Relaxed point defects in TeZnGeO6 (P42nm)

Each is one defect in a periodic cell, named by the atoms that it adds and removes. Nearby atoms may have rearranged, and its site needn't be the most stable one. Unless it was free, the lattice is the bulk crystal's, which may come from another functional.

Ge in place of one O atom (Ge11O59Te10Zn10, charge +3, atomic moments summing to 0.9 μB), loosely relaxed in r2SCAN:
90
Lattice="4.5713 0 -8.962 9.1427 4.5713 0 4.5713 -9.1427 0" pbc="T T T"
O 12.352 -5.879 -8.95
Te 9.172 -4.581 -8.926
Te 13.729 -4.524 -8.939
Te 4.605 -0.009 -8.918
Te 9.167 -0.02 -8.924
Te 13.719 0.066 -8.889
O 10.511 -7.754 -8.837
O 7.789 -5.94 -8.822
O 10.541 -3.229 -8.799
O 15.117 -3.196 -8.842
O 7.83 -1.398 -8.835
O 12.371 -1.318 -8.796
O 10.513 1.36 -8.827
O 15.109 1.407 -8.801
O 12.347 3.266 -8.754
Ge 11.579 -6.778 -7.604
O 8.221 -8.17 -7.452
O 10.077 -5.565 -7.504
O 14.574 -5.508 -7.527
O 8.242 -3.693 -7.484
O 12.809 -3.621 -7.523
Ge 6.992 -2.318 -7.466
Ge 15.897 -2.224 -7.497
O 5.628 -0.866 -7.527
O 10.083 -0.929 -7.51
O 14.663 -0.854 -7.474
O 8.204 0.927 -7.532
O 12.805 1.031 -7.469
Ge 11.457 -2.256 -7.434
Ge 11.321 2.284 -7.436
Ge 9.256 -7.532 -6.016
O 7.889 -6.137 -5.967
O 12.221 -6.113 -6.03
O 15.126 -3.042 -5.957
Zn 4.729 -1.465 -5.971
Zn 13.679 -4.572 -5.93
Zn 9.244 -4.442 -5.906
O 5.99 -3.052 -5.927
O 10.641 -3.108 -5.947
O 7.781 -1.481 -5.935
O 12.296 -1.423 -5.939
Zn 9.172 -0.027 -5.903
Zn 13.659 -0.008 -5.908
O 10.554 1.412 -5.933
O 12.053 3.244 -5.941
O 8.286 -8.155 -4.482
Te 6.782 -6.824 -4.393
O 5.515 -5.423 -4.369
O 8.237 -3.69 -4.35
Te 6.973 -2.285 -4.362
Te 11.464 -2.267 -4.416
O 5.6 -0.866 -4.353
O 12.824 1.023 -4.366
Te 11.337 2.284 -4.398
O 10.034 -5.487 -4.337
O 12.819 -3.651 -4.344
O 10.099 -0.923 -4.319
O 8.318 0.886 -4.282
Te 6.888 2.221 -4.329
O 9.959 3.615 -4.343
O 3.196 -1.272 -3.095
O 5.953 -7.841 -3.049
O 7.782 -5.944 -3.039
O 12.331 -5.914 -2.983
Ge 9.186 -4.575 -2.953
Ge 4.577 -4.509 -2.956
O 5.946 -3.182 -3.023
O 10.537 -3.209 -3.029
O 7.852 -1.368 -2.969
O 12.409 -1.316 -3.043
Ge 4.609 -0.013 -2.953
O 10.542 1.345 -2.969
Ge 13.685 -4.579 -2.946
Ge 9.202 -0.022 -2.911
O 5.902 1.33 -2.879
Zn 6.848 -6.886 -1.484
O 5.427 -5.415 -1.489
O 10.015 -5.398 -1.456
O 3.75 -3.696 -1.454
O 8.328 -3.692 -1.492
Zn 11.462 -2.248 -1.46
O 5.42 -0.889 -1.464
O 3.711 0.811 -1.469
O 9.995 3.717 -1.467
O 12.888 -3.708 -1.442
Zn 2.329 -2.251 -1.438
Zn 6.874 -2.286 -1.395
O 10.02 -0.822 -1.409
O 8.327 0.885 -1.444
Zn 6.886 2.311 -1.372

Ge in place of one O atom (Ge11O59Te10Zn10, charge +5, atomic moments summing to 0.8 μB), loosely relaxed in r2SCAN:
90
Lattice="4.5713 0 -8.962 9.1427 4.5713 0 4.5713 -9.1427 0" pbc="T T T"
O 12.32 -5.93 -8.913
Te 9.126 -4.51 -8.892
O 15.142 -3.309 -8.866
O 7.751 -1.26 -8.873
Te 13.723 -0.055 -8.882
Te 4.583 0.012 -8.89
O 10.564 1.373 -8.909
O 10.586 -7.84 -8.832
O 7.763 -5.883 -8.801
Te 13.708 -4.594 -8.849
O 10.555 -3.223 -8.823
O 12.323 -1.37 -8.82
Te 9.195 0.017 -8.838
O 15.095 1.316 -8.789
O 12.295 3.295 -8.783
O 8.279 -8.159 -7.484
Ge 11.429 -6.834 -7.494
O 14.597 -5.578 -7.499
O 10.055 -5.509 -7.514
O 8.247 -3.558 -7.487
O 12.814 -3.642 -7.492
Ge 6.854 -2.256 -7.451
Ge 16.024 -2.299 -7.473
O 5.469 -0.956 -7.502
O 10.079 -0.96 -7.492
O 14.625 -1.007 -7.481
O 8.278 1.007 -7.5
O 12.796 0.961 -7.533
Ge 11.445 -2.312 -7.435
Ge 11.436 2.28 -7.439
O 12.261 -5.941 -5.98
O 15.22 -3.225 -5.964
O 12.295 -1.405 -5.982
O 6.049 1.439 -5.983
O 10.566 1.379 -5.996
O 7.686 -6.01 -5.902
Zn 9.144 -4.573 -5.943
Zn 13.73 -4.561 -5.905
O 10.654 -3.188 -5.903
O 6.021 -3.125 -5.938
O 7.659 -1.386 -5.946
Zn 9.171 -0.09 -5.912
Zn 4.589 -0.005 -5.923
Zn 13.682 0.087 -5.94
O 12.212 3.168 -5.896
Te 6.683 -6.796 -4.486
Te 11.52 -2.236 -4.459
Te 11.321 2.214 -4.467
Te 7.017 2.252 -4.513
O 8.256 -3.626 -4.382
Te 6.858 -2.274 -4.447
O 5.404 -5.457 -4.349
O 12.896 -3.588 -4.33
O 10.051 -0.996 -4.346
O 5.517 -0.852 -4.299
O 8.246 0.845 -4.329
O 12.801 1 -4.348
O 9.95 3.561 -4.347
O 8.532 -8.071 -4.082
O 9.871 -5.651 -4.126
O 6.023 -7.88 -3.068
O 7.636 -5.878 -2.996
O 12.31 -5.879 -3.03
Ge 9.214 -4.168 -2.962
O 5.928 -3.192 -3.041
O 10.679 -3.203 -3.013
O 2.985 -1.383 -3.004
O 7.804 -1.407 -3.022
O 12.35 -1.273 -3.033
O 10.476 1.269 -3.041
Ge 13.726 -4.575 -2.945
Ge 4.505 -4.481 -2.938
Ge 4.431 -0.44 -2.92
Ge 9.197 -0.104 -2.927
Ge 9.15 -6.841 -2.79
O 9.902 -5.582 -1.62
O 3.918 0.99 -1.618
O 5.348 -5.356 -1.477
O 12.947 -3.665 -1.458
O 8.31 0.775 -1.485
O 9.928 3.671 -1.452
Zn 6.55 -6.847 -1.423
O 8.379 -3.679 -1.432
O 3.723 -3.629 -1.441
Zn 2.153 -2.379 -1.404
Zn 6.868 -2.302 -1.42
Zn 11.536 -2.22 -1.417
O 5.394 -0.887 -1.446
O 9.996 -0.916 -1.431
Zn 7.192 2.339 -1.38

Ge in place of one Zn atom (Ge11O60Te10Zn9, charge +2), loosely relaxed in r2SCAN:
90
Lattice="4.5713 0 -8.962 9.1427 4.5713 0 4.5713 -9.1427 0" pbc="T T T"
Te 9.162 -4.589 -8.908
Te 13.722 -4.573 -8.907
Te 4.576 0.005 -8.926
Te 9.136 0 -8.9
Te 13.696 0.019 -8.907
O 10.51 -7.794 -8.831
O 7.81 -5.992 -8.809
O 12.355 -5.945 -8.836
O 10.514 -3.211 -8.823
O 15.135 -3.23 -8.805
O 12.343 -1.36 -8.824
O 7.725 -1.342 -8.799
O 10.504 1.372 -8.832
O 15.048 1.421 -8.797
O 12.358 3.23 -8.823
Ge 11.437 -6.865 -7.469
O 10.086 -5.528 -7.506
O 14.649 -5.505 -7.497
O 8.221 -3.67 -7.51
O 12.794 -3.644 -7.51
O 10.066 -0.928 -7.508
O 14.639 -0.901 -7.514
O 8.211 0.934 -7.493
O 12.772 0.959 -7.506
Ge 11.424 2.297 -7.464
O 8.268 -8.254 -7.38
Ge 6.898 -2.327 -7.421
Ge 11.43 -2.286 -7.44
Ge 15.964 -2.244 -7.431
O 5.455 -0.881 -7.377
O 7.702 -5.999 -5.951
O 15.142 -3.122 -5.951
O 12.224 -6.07 -5.949
Zn 9.174 -4.577 -5.918
Zn 13.683 -4.582 -5.923
O 6.015 -3.141 -5.944
O 10.589 -3.134 -5.944
O 7.719 -1.448 -5.944
O 12.272 -1.435 -5.946
Ge 4.574 0.001 -5.918
Zn 9.181 0.009 -5.916
Zn 13.685 0.011 -5.921
O 5.939 1.354 -5.938
O 10.638 1.5 -5.946
O 12.351 3.219 -5.937
O 8.274 -8.27 -4.466
O 5.438 -0.874 -4.464
Te 6.827 -6.822 -4.448
Te 6.891 -2.318 -4.439
Te 11.432 -2.283 -4.427
O 8.226 0.919 -4.359
Te 6.857 2.27 -4.4
Te 11.434 2.303 -4.396
O 10.064 3.655 -4.359
O 5.487 -5.46 -4.342
O 10.07 -5.514 -4.349
O 8.233 -3.68 -4.338
O 12.807 -3.656 -4.345
O 10.056 -0.912 -4.34
O 12.795 0.947 -4.346
O 5.979 -7.817 -3.055
O 7.826 -5.981 -3.056
O 12.365 -5.931 -3.023
Ge 4.556 -4.559 -2.955
Ge 9.167 -4.582 -2.955
Ge 13.717 -4.571 -2.968
O 5.897 -3.163 -3.047
O 10.505 -3.22 -3.031
O 3.222 -1.33 -3.014
O 7.737 -1.324 -3.048
O 12.359 -1.349 -3.03
Ge 9.145 0.004 -2.959
O 5.917 1.328 -3.024
O 10.497 1.368 -3.021
Ge 4.57 -0.002 -2.934
Zn 6.865 -6.846 -1.453
O 5.429 -5.415 -1.48
O 10.001 -5.423 -1.461
O 3.72 -3.736 -1.45
O 8.308 -3.731 -1.471
O 12.881 -3.709 -1.46
O 5.404 -0.861 -1.464
O 9.983 -0.834 -1.457
O 3.72 0.847 -1.467
O 8.292 0.858 -1.472
O 9.995 3.721 -1.457
Zn 2.287 -2.306 -1.416
Zn 6.868 -2.292 -1.434
Zn 11.415 -2.274 -1.438
Zn 6.86 2.284 -1.434

Ge in place of one Te atom (Ge11O60Te9Zn10, charge -2), loosely relaxed in r2SCAN:
90
Lattice="4.5713 0 -8.962 9.1427 4.5713 0 4.5713 -9.1427 0" pbc="T T T"
Te 13.708 -4.583 -8.893
Te 9.112 -4.548 -8.9
Ge 4.571 0.002 -8.908
Te 9.152 0.013 -8.91
Te 13.749 -0.02 -8.899
O 10.505 -7.774 -8.803
O 7.749 -5.9 -8.826
O 12.338 -5.931 -8.831
O 10.505 -3.192 -8.828
O 15.043 -3.199 -8.825
O 7.819 -1.371 -8.833
O 12.359 -1.379 -8.825
O 15.113 1.331 -8.834
O 10.52 1.362 -8.837
O 12.351 3.207 -8.804
O 8.211 -8.21 -7.529
Ge 11.38 -6.891 -7.468
O 10.059 -5.469 -7.506
O 14.624 -5.506 -7.49
O 8.203 -3.601 -7.5
O 12.768 -3.645 -7.494
Ge 6.805 -2.216 -7.452
O 14.658 -0.965 -7.5
O 5.507 -0.932 -7.535
O 10.093 -0.925 -7.508
O 8.233 0.936 -7.504
O 12.801 0.901 -7.506
Ge 11.479 2.322 -7.471
Ge 16.056 -2.354 -7.44
Ge 11.43 -2.287 -7.436
O 12.255 -6.017 -5.956
Zn 4.575 -0.005 -6.014
O 10.604 1.446 -5.961
O 7.695 -6.004 -5.93
Zn 9.124 -4.563 -5.922
Zn 13.705 -4.581 -5.887
O 6.016 -3.128 -5.937
O 10.579 -3.132 -5.937
O 15.148 -3.133 -5.925
O 7.716 -1.434 -5.935
O 12.28 -1.445 -5.936
Zn 9.158 0.014 -5.923
Zn 13.736 -0.013 -5.92
O 6.004 1.431 -5.93
O 12.284 3.138 -5.934
O 8.24 -8.216 -4.357
Te 6.861 -6.859 -4.417
Te 6.856 -2.274 -4.43
Te 11.437 -2.297 -4.417
O 5.5 -0.903 -4.36
O 10.065 -0.926 -4.351
O 12.8 0.922 -4.352
Te 6.855 2.282 -4.428
Te 11.427 2.296 -4.433
O 5.489 -5.483 -4.332
O 10.047 -5.493 -4.343
O 8.213 -3.656 -4.339
O 12.794 -3.658 -4.319
O 8.237 0.916 -4.342
O 10.053 3.648 -4.322
O 5.934 -7.784 -3.032
O 7.776 -5.926 -3.008
O 12.349 -5.932 -3.039
Ge 4.56 -4.554 -2.953
Ge 9.133 -4.581 -2.951
O 5.922 -3.201 -3.029
O 10.48 -3.214 -3.03
O 3.235 -1.355 -3.041
O 7.795 -1.356 -3.028
O 12.35 -1.34 -3.028
Ge 4.581 0.013 -2.974
Ge 9.161 -0.009 -2.954
O 10.516 1.338 -3.035
O 5.941 1.358 -3.015
Ge 13.716 -4.574 -2.857
O 5.404 -5.387 -1.461
O 9.979 -5.422 -1.463
O 3.711 -3.691 -1.469
O 8.291 -3.727 -1.46
O 10.007 -0.879 -1.469
O 5.427 -0.841 -1.474
O 8.316 0.821 -1.462
O 3.737 0.852 -1.476
Zn 6.783 -6.91 -1.402
O 12.876 -3.733 -1.442
Zn 11.486 -2.354 -1.42
Zn 6.863 -2.281 -1.436
Zn 2.234 -2.211 -1.432
Zn 6.936 2.34 -1.406
O 9.98 3.731 -1.441

Ge in place of one Te atom (Ge11O60Te9Zn10, charge -1, atomic moments summing to 0.9 μB), loosely relaxed in r2SCAN:
90
Lattice="4.5713 0 -8.962 9.1427 4.5713 0 4.5713 -9.1427 0" pbc="T T T"
Te 13.707 -4.576 -8.899
Te 9.117 -4.548 -8.906
Ge 4.574 0.007 -8.922
Te 9.154 0.007 -8.914
Te 13.743 -0.021 -8.902
O 10.506 -7.782 -8.79
O 7.754 -5.908 -8.826
O 12.342 -5.934 -8.826
O 10.51 -3.198 -8.826
O 15.056 -3.2 -8.824
O 7.805 -1.369 -8.829
O 12.355 -1.374 -8.824
O 15.105 1.34 -8.83
O 10.52 1.366 -8.829
O 12.359 3.215 -8.785
O 5.504 -0.926 -7.55
O 8.22 -8.206 -7.546
O 10.059 -5.489 -7.514
O 14.64 -5.5 -7.499
O 8.209 -3.612 -7.501
O 12.775 -3.645 -7.497
O 14.653 -0.955 -7.498
O 10.086 -0.926 -7.508
O 8.223 0.933 -7.511
O 12.803 0.922 -7.511
Ge 11.407 -6.869 -7.446
Ge 11.43 -2.287 -7.437
Ge 16.039 -2.331 -7.442
Ge 6.822 -2.239 -7.449
Ge 11.452 2.3 -7.446
Zn 4.57 0 -5.999
O 7.704 -6.01 -5.937
O 12.264 -6.011 -5.945
Zn 9.132 -4.564 -5.921
Zn 13.71 -4.575 -5.892
O 6.006 -3.125 -5.944
O 10.585 -3.136 -5.94
O 15.16 -3.139 -5.933
O 7.705 -1.429 -5.942
O 12.275 -1.441 -5.94
Zn 9.149 0.009 -5.92
Zn 13.729 -0.012 -5.918
O 6.011 1.434 -5.935
O 10.593 1.442 -5.949
O 12.279 3.136 -5.937
O 8.238 -8.219 -4.357
Te 6.864 -6.859 -4.418
Te 6.852 -2.277 -4.432
Te 11.435 -2.294 -4.417
O 5.492 -0.906 -4.361
O 10.061 -0.926 -4.351
O 12.797 0.92 -4.352
Te 6.856 2.282 -4.419
Te 11.427 2.294 -4.423
O 5.488 -5.489 -4.337
O 10.051 -5.494 -4.344
O 8.214 -3.656 -4.344
O 12.8 -3.654 -4.324
O 8.235 0.92 -4.341
O 10.055 3.648 -4.326
O 5.936 -7.786 -3.025
O 7.781 -5.926 -3.013
O 12.35 -5.928 -3.027
Ge 4.562 -4.558 -2.955
Ge 9.138 -4.58 -2.954
O 5.923 -3.206 -3.03
O 10.485 -3.218 -3.031
O 3.229 -1.353 -3.033
O 7.79 -1.355 -3.03
O 12.352 -1.343 -3.025
Ge 4.579 0.01 -2.971
Ge 9.156 -0.008 -2.956
O 10.51 1.34 -3.03
O 5.938 1.355 -3.014
Ge 13.716 -4.572 -2.881
O 5.405 -5.399 -1.46
O 9.986 -5.421 -1.458
O 3.714 -3.697 -1.469
O 8.293 -3.727 -1.463
O 10 -0.873 -1.469
O 5.426 -0.843 -1.473
O 8.314 0.83 -1.457
O 3.732 0.851 -1.469
Zn 6.803 -6.895 -1.409
O 12.878 -3.733 -1.44
Zn 6.863 -2.282 -1.437
Zn 11.472 -2.341 -1.427
Zn 2.241 -2.225 -1.434
Zn 6.921 2.328 -1.408
O 9.974 3.731 -1.439
